Relaxed structures: F-43m LiAlGe(110) on P42/mnm MgF2(110)

3 cells of LiAlGe(110) on 4 of MgF2(110), with [001] along [001]; the film is strained by +2.8% and +1.7% in the plane and −0.5% along its normal. The learned potential PET-MAD placed the film on the substrate, for up to three pairs of terminations. DFT then relaxed up to 6 Å on each side of the interface, with the rest of the substrate held and the rest of the film rigid, and the same atoms of each slab alone.

The strained slab of F-43m LiAlGe(110) alone (33 Al, 33 Ge and 33 Li atoms), relaxed in r2SCAN+rVV10:
99
Lattice="6.0533 0 0 0 12.9721 0 0 0 34.56" pbc="T T F"
Li 5.877 2.151 6.502
Li 5.876 6.477 6.502
Li 5.877 10.8 6.502
Ge 1.411 4.316 6.741
Ge 1.412 8.639 6.742
Ge 1.412 12.963 6.742
Al 2.582 2.154 7.279
Al 2.582 6.478 7.279
Al 2.583 10.802 7.279
Ge 4.533 2.154 8.874
Al 6.033 4.315 8.87
Ge 4.533 6.477 8.874
Al 6.033 8.639 8.871
Ge 4.533 10.801 8.874
Al 6.032 12.963 8.87
Li 3.033 4.316 8.975
Li 3.033 8.64 8.975
Li 3.033 12.964 8.975
Al 2.943 2.153 11.007
Li 6.003 2.153 11.006
Ge 1.436 4.315 11.017
Al 2.943 6.477 11.007
Li 6.003 6.477 11.007
Ge 1.436 8.639 11.017
Al 2.943 10.801 11.007
Li 6.003 10.801 11.007
Ge 1.436 12.963 11.017
Ge 4.475 2.152 13.099
Li 2.978 4.316 13.1
Al 5.983 4.314 13.099
Ge 4.475 6.476 13.099
Li 2.978 8.64 13.1
Al 5.983 8.638 13.099
Ge 4.475 10.8 13.099
Li 2.978 12.964 13.1
Al 5.983 12.963 13.099
Al 2.956 2.152 15.191
Li 6.005 2.154 15.192
Ge 1.449 4.314 15.192
Al 2.956 6.476 15.191
Li 6.005 6.478 15.192
Ge 1.449 8.639 15.192
Al 2.956 10.8 15.191
Li 6.005 10.802 15.192
Ge 1.449 12.963 15.192
Ge 4.475 2.152 17.284
Li 2.978 4.316 17.285
Al 5.983 4.314 17.284
Ge 4.475 6.476 17.284
Li 2.978 8.64 17.285
Al 5.983 8.638 17.284
Ge 4.475 10.8 17.284
Li 2.978 12.964 17.285
Al 5.983 12.963 17.284
Al 2.956 2.152 19.376
Li 6.005 2.154 19.377
Ge 1.449 4.314 19.377
Al 2.956 6.476 19.376
Li 6.005 6.478 19.377
Ge 1.449 8.639 19.377
Al 2.956 10.8 19.376
Li 6.005 10.802 19.377
Ge 1.449 12.963 19.377
Ge 4.475 2.152 21.469
Li 2.978 4.316 21.47
Al 5.983 4.314 21.469
Ge 4.475 6.476 21.469
Li 2.978 8.64 21.47
Al 5.983 8.638 21.469
Ge 4.475 10.8 21.469
Li 2.978 12.964 21.47
Al 5.983 12.963 21.469
Ge 1.439 4.316 23.538
Ge 1.439 8.64 23.538
Ge 1.439 12.964 23.538
Al 2.945 2.153 23.568
Li 6.005 2.155 23.55
Al 2.945 6.477 23.568
Li 6.005 6.479 23.55
Al 2.945 10.801 23.568
Li 6.005 10.803 23.55
Li 3.018 4.319 25.609
Li 3.018 8.643 25.609
Li 3.018 12.967 25.609
Ge 4.534 2.154 25.676
Al 6.044 4.316 25.699
Ge 4.534 6.478 25.676
Al 6.044 8.64 25.699
Ge 4.534 10.802 25.676
Al 6.044 12.964 25.699
Al 2.564 2.157 27.267
Al 2.564 6.481 27.267
Al 2.564 10.805 27.267
Ge 1.421 4.314 27.809
Ge 1.421 8.638 27.809
Ge 1.421 12.962 27.809
Li 5.867 2.148 28.043
Li 5.867 6.472 28.043
Li 5.867 10.796 28.043
